Relaxed surfaces of NaCuNi17Sn5In36 (P1)

Miller indices refer to the conventional cell with roughly a = 12.9 Å, b = 13.0 Å, c = 8.0 Å, alpha = 89.5°, beta = 90.0°, gamma = 119.8°. A slab's termination, or an adsorbate's site, needn't be the most stable one. Unless it was free, the lattice is the bulk crystal's, which may come from another functional.

A (010) slab (1 Cu, 36 In, 1 Na, 17 Ni and 5 Sn atoms), relaxed in RPBE with the first 20 atoms held:
60
Lattice="8.1623 0 0 -0.0048 13.2967 0 0 0 25.4627" pbc="T T F"
In 1.37 1.649 11.246
In 1.411 11.642 11.205
Ni 3.569 0.065 11.384
In 3.633 8.818 11.514
In 6.39 0.012 11.627
In 3.673 4.54 11.624
Ni 0.824 9.027 11.623
Ni 0.892 4.289 11.659
Ni 7.406 10.947 12.744
Ni 7.407 2.369 12.824
In 1.908 6.696 12.761
In 4.611 11.185 12.847
Sn 4.642 2.136 12.931
Ni 4.718 6.676 13.085
In 6.921 5.042 13.24
In 6.82 8.344 13.161
In 2.811 0 14.081
In 1.394 9.988 14.087
In 1.444 3.308 14.17
In 8.089 13.268 14.154
In 6.071 13.271 7.371
In 7.085 8.333 7.498
In 6.919 5.138 7.552
In 3.734 6.655 7.803
Cu 6.222 2.561 7.909
Ni 0.946 6.6 7.886
Ni 6.234 10.764 7.928
In 0.54 11.628 8.041
In 0.609 1.705 8.06
In 1.928 8.907 8.888
Ni 4.75 8.942 8.932
Sn 1.934 4.387 8.983
Ni 4.713 4.35 8.996
In 3.94 11.511 8.962
In 3.991 1.757 9.134
Ni 2.094 13.292 9.319
In 6.783 3.42 10.446
In 0.19 6.663 10.387
In 5.413 6.67 10.364
In 6.764 10.007 10.358
In 4.182 5.028 15.171
Ni 6.302 6.716 15.217
In 4.152 8.355 15.217
In 0.854 6.603 15.41
In 6.288 11.048 15.424
In 6.336 2.2 15.491
Ni 3.563 2.321 15.52
Ni 3.494 10.993 15.487
Ni 1.907 8.964 16.508
Ni 2.044 4.341 16.617
Ni 7.325 13.26 16.645
Sn 4.521 13.26 16.752
In 1.249 11.592 16.949
In 1.256 1.656 16.971
Sn 7.457 8.702 16.956
In 7.542 4.489 17.068
Sn 2.463 6.717 17.934
In 5.53 6.602 17.951
In 4.263 3.437 18.073
Na 4.302 9.919 18.207

A (010) slab with O added as an adsorbate (1 Cu, 36 In, 1 Na, 17 Ni, 1 O and 5 Sn atoms), relaxed in RPBE with the first 40 atoms held:
61
Lattice="8.1623 0 0 -0.0048 13.2967 0 0 0 25.4627" pbc="T T F"
In 6.071 13.271 6.121
In 7.085 8.333 6.248
In 6.919 5.138 6.302
Ni 0.946 6.6 6.636
In 3.734 6.655 6.553
Cu 6.222 2.561 6.659
Ni 6.234 10.764 6.678
In 0.609 1.705 6.81
In 0.54 11.628 6.791
In 1.928 8.907 7.638
Sn 1.934 4.387 7.733
Ni 4.713 4.35 7.746
Ni 4.75 8.942 7.682
In 3.94 11.511 7.712
In 3.991 1.757 7.884
Ni 2.094 13.292 8.069
In 0.19 6.663 9.137
In 5.413 6.67 9.114
In 6.764 10.007 9.108
In 6.783 3.42 9.196
In 1.37 1.649 9.996
In 1.411 11.642 9.955
Ni 3.569 0.065 10.134
In 3.633 8.818 10.264
In 6.39 0.012 10.377
Ni 0.892 4.289 10.409
In 3.673 4.54 10.374
Ni 0.824 9.027 10.373
In 1.908 6.696 11.511
Ni 7.406 10.947 11.494
Ni 7.407 2.369 11.574
In 4.611 11.185 11.597
Sn 4.642 2.136 11.681
Ni 4.718 6.676 11.835
In 6.82 8.344 11.911
In 6.921 5.042 11.99
In 2.811 0 12.831
In 1.394 9.988 12.837
In 1.444 3.308 12.92
In 8.089 13.268 12.904
In 4.205 5.027 13.941
Ni 6.321 6.722 13.966
In 4.15 8.328 13.957
In 6.331 11.021 14.122
In 6.401 2.25 14.204
Ni 3.628 2.328 14.223
In 0.867 6.586 14.178
Ni 3.564 10.984 14.176
Ni 1.938 8.924 15.29
Ni 2.094 4.358 15.41
Sn 4.59 13.274 15.407
Ni 7.245 13.263 15.423
Sn 7.506 8.743 15.7
In 1.583 1.816 15.891
In 7.608 4.464 15.902
In 1.635 11.453 15.912
O 0.647 13.271 16.509
In 5.618 6.635 16.683
Sn 2.547 6.702 16.698
In 4.467 3.487 16.902
Na 4.491 9.833 16.937

A (010) slab with CO added as an adsorbate (1 C, 1 Cu, 36 In, 1 Na, 17 Ni, 1 O and 5 Sn atoms), relaxed in RPBE with the first 40 atoms held:
62
Lattice="8.1623 0 0 -0.0048 13.2967 0 0 0 25.4627" pbc="T T F"
Na 4.302 9.919 6.006
In 4.263 3.437 6.14
In 5.53 6.602 6.262
Sn 2.463 6.717 6.279
In 7.542 4.489 7.145
In 1.256 1.656 7.242
Sn 7.457 8.702 7.257
In 1.249 11.592 7.264
Sn 4.521 13.26 7.461
Ni 2.044 4.341 7.596
Ni 7.325 13.26 7.568
Ni 1.907 8.964 7.705
In 6.336 2.2 8.721
Ni 3.563 2.321 8.693
Ni 3.494 10.993 8.725
In 0.854 6.603 8.803
In 6.288 11.048 8.789
In 4.182 5.028 9.042
Ni 6.302 6.716 8.995
In 4.152 8.355 8.996
In 1.444 3.308 10.043
In 2.811 0 10.131
In 1.394 9.988 10.126
In 8.089 13.268 10.059
In 6.921 5.042 10.972
Ni 4.718 6.676 11.128
In 6.82 8.344 11.051
Sn 4.642 2.136 11.282
Ni 7.407 2.369 11.389
In 4.611 11.185 11.366
In 1.908 6.696 11.452
Ni 7.406 10.947 11.468
In 6.39 0.012 12.586
Ni 0.892 4.289 12.553
In 3.673 4.54 12.589
Ni 0.824 9.027 12.589
In 3.633 8.818 12.699
Ni 3.569 0.065 12.828
In 1.37 1.649 12.966
In 1.411 11.642 13.008
In 6.769 3.475 13.73
In 0.181 6.661 13.811
In 5.4 6.654 13.85
In 6.78 10.009 13.887
Ni 2.104 13.279 14.913
In 3.934 1.789 15.159
Ni 4.715 4.34 15.209
Sn 1.955 4.42 15.217
Ni 4.744 8.89 15.241
In 1.965 8.816 15.322
In 3.909 11.438 15.267
In 6.425 13.258 15.676
In 0.725 1.774 16.246
Cu 6.275 2.556 16.23
In 0.691 11.453 16.209
Ni 0.94 6.566 16.324
Ni 6.246 10.733 16.435
In 3.774 6.616 16.477
In 7.055 8.233 16.641
In 6.924 5.089 16.694
C 5.854 10.94 18.148
O 5.6 11.085 19.274

A (010) slab with CO added as an adsorbate (1 C, 1 Cu, 36 In, 1 Na, 17 Ni, 1 O and 5 Sn atoms), relaxed in RPBE with the first 40 atoms held:
62
Lattice="8.1623 0 0 -0.0048 13.2967 0 0 0 25.4627" pbc="T T F"
In 6.071 13.271 6.121
In 7.085 8.333 6.248
In 6.919 5.138 6.302
Ni 0.946 6.6 6.636
In 3.734 6.655 6.553
Cu 6.222 2.561 6.659
Ni 6.234 10.764 6.678
In 0.609 1.705 6.81
In 0.54 11.628 6.791
In 1.928 8.907 7.638
Sn 1.934 4.387 7.733
Ni 4.713 4.35 7.746
Ni 4.75 8.942 7.682
In 3.94 11.511 7.712
In 3.991 1.757 7.884
Ni 2.094 13.292 8.069
In 0.19 6.663 9.137
In 5.413 6.67 9.114
In 6.764 10.007 9.108
In 6.783 3.42 9.196
In 1.37 1.649 9.996
In 1.411 11.642 9.955
Ni 3.569 0.065 10.134
In 3.633 8.818 10.264
In 6.39 0.012 10.377
Ni 0.892 4.289 10.409
In 3.673 4.54 10.374
Ni 0.824 9.027 10.373
In 1.908 6.696 11.511
Ni 7.406 10.947 11.494
Ni 7.407 2.369 11.574
In 4.611 11.185 11.597
Sn 4.642 2.136 11.681
Ni 4.718 6.676 11.835
In 6.82 8.344 11.911
In 6.921 5.042 11.99
In 2.811 0 12.831
In 1.394 9.988 12.837
In 1.444 3.308 12.92
In 8.089 13.268 12.904
In 4.166 5.045 13.903
Ni 6.308 6.711 13.975
In 4.156 8.354 13.965
In 0.865 6.617 14.153
Ni 3.52 10.989 14.226
In 6.296 11.089 14.174
In 6.345 2.143 14.253
Ni 3.584 2.337 14.27
Ni 1.912 8.954 15.258
Ni 2.035 4.367 15.367
Sn 4.399 13.269 15.466
Ni 7.364 13.243 15.624
In 1.267 1.716 15.718
In 7.513 4.5 15.74
Sn 7.46 8.724 15.675
In 1.276 11.558 15.656
In 5.527 6.634 16.684
Sn 2.451 6.724 16.691
In 4.28 3.538 16.801
Na 4.31 9.918 16.973
C 7.041 13.108 17.362
O 6.855 12.988 18.509

A (010) slab (1 Cu, 36 In, 1 Na, 17 Ni and 5 Sn atoms), relaxed in RPBE with the first 40 atoms held:
60
Lattice="8.1623 0 0 -0.0048 13.2967 0 0 0 25.4627" pbc="T T F"
Na 4.302 9.919 6.006
In 4.263 3.437 6.14
In 5.53 6.602 6.262
Sn 2.463 6.717 6.279
In 7.542 4.489 7.145
In 1.256 1.656 7.242
Sn 7.457 8.702 7.257
In 1.249 11.592 7.264
Sn 4.521 13.26 7.461
Ni 2.044 4.341 7.596
Ni 7.325 13.26 7.568
Ni 1.907 8.964 7.705
In 6.336 2.2 8.721
Ni 3.563 2.321 8.693
Ni 3.494 10.993 8.725
In 0.854 6.603 8.803
In 6.288 11.048 8.789
In 4.182 5.028 9.042
Ni 6.302 6.716 8.995
In 4.152 8.355 8.996
In 1.444 3.308 10.043
In 2.811 0 10.131
In 1.394 9.988 10.126
In 8.089 13.268 10.059
In 6.921 5.042 10.972
Ni 4.718 6.676 11.128
In 6.82 8.344 11.051
Sn 4.642 2.136 11.282
Ni 7.407 2.369 11.389
In 4.611 11.185 11.366
In 1.908 6.696 11.452
Ni 7.406 10.947 11.468
In 6.39 0.012 12.586
Ni 0.892 4.289 12.553
In 3.673 4.54 12.589
Ni 0.824 9.027 12.589
In 3.633 8.818 12.699
Ni 3.569 0.065 12.828
In 1.37 1.649 12.966
In 1.411 11.642 13.008
In 6.771 3.432 13.761
In 0.189 6.656 13.814
In 5.415 6.672 13.85
In 6.754 10.002 13.849
Ni 2.089 0 14.893
In 3.975 1.769 15.09
Sn 1.936 4.394 15.231
Ni 4.704 4.355 15.215
In 1.92 8.907 15.313
Ni 4.742 8.941 15.279
In 3.923 11.505 15.261
In 0.6 1.715 16.152
In 0.517 11.645 16.17
Cu 6.216 2.565 16.297
Ni 0.936 6.604 16.319
Ni 6.225 10.766 16.283
In 3.719 6.661 16.405
In 6.907 5.145 16.648
In 7.07 8.329 16.706
In 6.029 13.277 16.83
